Relaxed structures: P63/mmc Hf(0001) on Pm-3m HfRu(110)

10 cells of Hf(0001) on 6 of HfRu(110), with [1-100] along [1-11]; the film is strained by +1.1% and −0.9% in the plane and −0.1% along its normal. The learned potential PET-MAD placed the film on the substrate, for up to three pairs of terminations. DFT then relaxed up to 6 Å on each side of the interface, with the rest of the substrate held and the rest of the film rigid, and the same atoms of each slab alone.

The interface (Hf86Ru36), relaxed in r2SCAN+rVV10:
122
Lattice="3.2194 4.553 0 -12.8777 9.1059 0 0 0 38.4" pbc="T T F"
Hf -3.214 2.275 7.196
Hf 0.005 2.275 7.196
Hf -9.653 6.828 7.196
Hf -6.434 6.828 7.196
Hf -3.214 6.828 7.196
Hf -9.653 11.381 7.196
Ru -4.824 4.545 7.42
Ru -1.604 4.545 7.42
Ru 1.615 4.545 7.42
Ru -11.262 9.098 7.42
Ru -8.043 9.098 7.42
Ru -4.824 9.098 7.42
Ru -1.609 2.274 9.537
Ru 1.61 2.274 9.537
Hf -6.435 4.552 9.488
Hf -3.216 4.551 9.488
Hf 0.004 4.552 9.488
Ru -8.048 6.827 9.537
Ru -4.829 6.827 9.537
Ru -1.609 6.827 9.537
Hf -12.874 9.104 9.488
Hf -9.655 9.104 9.488
Hf -6.435 9.104 9.488
Ru -8.048 11.38 9.537
Hf -3.219 2.276 11.822
Hf 0 2.276 11.822
Ru -4.829 4.553 11.822
Ru -1.61 4.553 11.822
Ru 1.61 4.553 11.822
Hf -9.658 6.829 11.822
Hf -6.439 6.829 11.822
Hf -3.219 6.829 11.822
Ru -11.268 9.106 11.822
Ru -8.049 9.106 11.822
Ru -4.829 9.106 11.822
Hf -9.658 11.382 11.822
Hf -0.004 0.006 14.087
Ru -1.611 2.281 14.093
Ru 1.609 2.277 14.09
Hf -6.438 4.553 14.091
Hf -3.22 4.554 14.092
Hf 0 4.554 14.09
Ru -8.048 6.826 14.09
Ru -4.829 6.832 14.099
Ru -1.609 6.829 14.103
Hf -9.656 9.104 14.084
Hf -6.438 9.105 14.086
Ru -8.048 11.384 14.089
Hf -0.001 2.285 16.392
Ru -1.616 4.542 16.367
Ru -4.832 4.558 16.366
Ru 1.611 4.568 16.361
Hf -6.437 6.843 16.387
Hf -3.219 6.832 16.407
Hf -0.001 6.817 16.39
Ru -11.272 9.109 16.354
Ru -8.046 9.094 16.352
Ru -4.828 9.118 16.369
Hf -9.662 11.384 16.375
Hf -6.441 11.377 16.383
Ru 1.613 2.305 18.603
Hf -3.219 4.46 18.638
Ru -8.049 11.359 18.582
Ru -1.633 2.261 18.69
Hf -6.451 4.65 18.651
Hf 0.02 4.564 18.656
Ru -8.028 6.833 18.679
Ru -1.69 6.805 18.66
Ru -4.744 6.868 18.651
Hf -12.817 9.121 18.674
Hf -9.7 9.089 18.662
Hf -6.475 9.088 18.66
Hf -0.424 6.612 21.026
Hf -5.882 6.998 21.053
Hf -11.008 10.689 21.125
Hf -8.099 12.041 21.119
Hf -0.804 3.253 21.216
Hf -5.479 10.323 21.165
Hf 1.923 4.717 21.319
Hf -8.413 8.897 21.323
Hf -3.344 5.262 21.374
Hf -2.976 8.318 21.37
Hf -1.852 1.892 23.721
Hf 1.048 3.208 23.728
Hf -4.365 3.691 23.717
Hf -1.446 5.09 23.652
Hf -6.956 5.596 23.67
Hf -4.102 6.906 23.714
Hf -9.568 7.348 23.688
Hf -6.584 8.739 23.679
Hf -12.11 9.166 23.652
Hf -9.228 10.571 23.692
Hf -0.759 3.388 26.197
Hf 2.139 4.754 26.197
Hf -3.334 5.21 26.197
Hf -0.437 6.575 26.197
Hf -5.91 7.031 26.197
Hf -3.012 8.397 26.197
Hf -8.485 8.852 26.197
Hf -5.588 10.218 26.197
Hf -11.061 10.673 26.197
Hf -8.164 12.039 26.197
Hf -1.811 1.897 28.759
Hf 1.087 3.263 28.759
Hf -4.386 3.718 28.759
Hf -1.489 5.084 28.759
Hf -6.962 5.539 28.759
Hf -4.064 6.905 28.759
Hf -9.537 7.36 28.759
Hf -6.64 8.726 28.759
Hf -12.113 9.181 28.759
Hf -9.216 10.547 28.759
Hf -0.754 3.389 31.175
Hf 2.143 4.755 31.175
Hf -3.33 5.21 31.175
Hf -0.432 6.576 31.175
Hf -5.905 7.032 31.175
Hf -3.008 8.398 31.175
Hf -8.481 8.853 31.175
Hf -5.583 10.219 31.175
Hf -11.056 10.674 31.175
Hf -8.159 12.04 31.175

The strained slab of P63/mmc Hf(0001) alone (Hf50), relaxed in r2SCAN+rVV10:
50
Lattice="3.2194 4.553 0 -12.8777 9.1059 0 0 0 23.04" pbc="T T F"
Hf -0.747 3.4 6.601
Hf 2.15 4.766 6.601
Hf -3.323 5.222 6.601
Hf -0.425 6.588 6.601
Hf -5.898 7.043 6.601
Hf -3.001 8.408 6.601
Hf -8.474 8.864 6.601
Hf -5.577 10.23 6.601
Hf -11.049 10.686 6.601
Hf -8.152 12.051 6.601
Hf -1.802 1.908 8.964
Hf 1.095 3.274 8.965
Hf -4.378 3.73 8.964
Hf -1.481 5.095 8.964
Hf -6.953 5.551 8.964
Hf -4.056 6.917 8.965
Hf -9.529 7.372 8.965
Hf -6.632 8.738 8.964
Hf -12.104 9.193 8.964
Hf -9.207 10.559 8.965
Hf -0.754 3.391 11.519
Hf 2.143 4.757 11.519
Hf -3.33 5.213 11.519
Hf -0.432 6.578 11.519
Hf -5.905 7.034 11.519
Hf -3.008 8.4 11.519
Hf -8.481 8.855 11.519
Hf -5.583 10.221 11.519
Hf -11.056 10.676 11.519
Hf -8.159 12.042 11.519
Hf -1.806 1.9 14.081
Hf 1.091 3.265 14.081
Hf -4.382 3.721 14.081
Hf -1.484 5.087 14.081
Hf -6.957 5.542 14.081
Hf -4.06 6.908 14.081
Hf -9.533 7.363 14.081
Hf -6.636 8.729 14.081
Hf -12.109 9.184 14.081
Hf -9.211 10.55 14.081
Hf -0.75 3.392 16.498
Hf 2.148 4.758 16.498
Hf -3.325 5.213 16.498
Hf -0.428 6.579 16.498
Hf -5.901 7.035 16.498
Hf -3.003 8.4 16.498
Hf -8.476 8.856 16.498
Hf -5.579 10.222 16.498
Hf -11.052 10.677 16.498
Hf -8.154 12.043 16.498
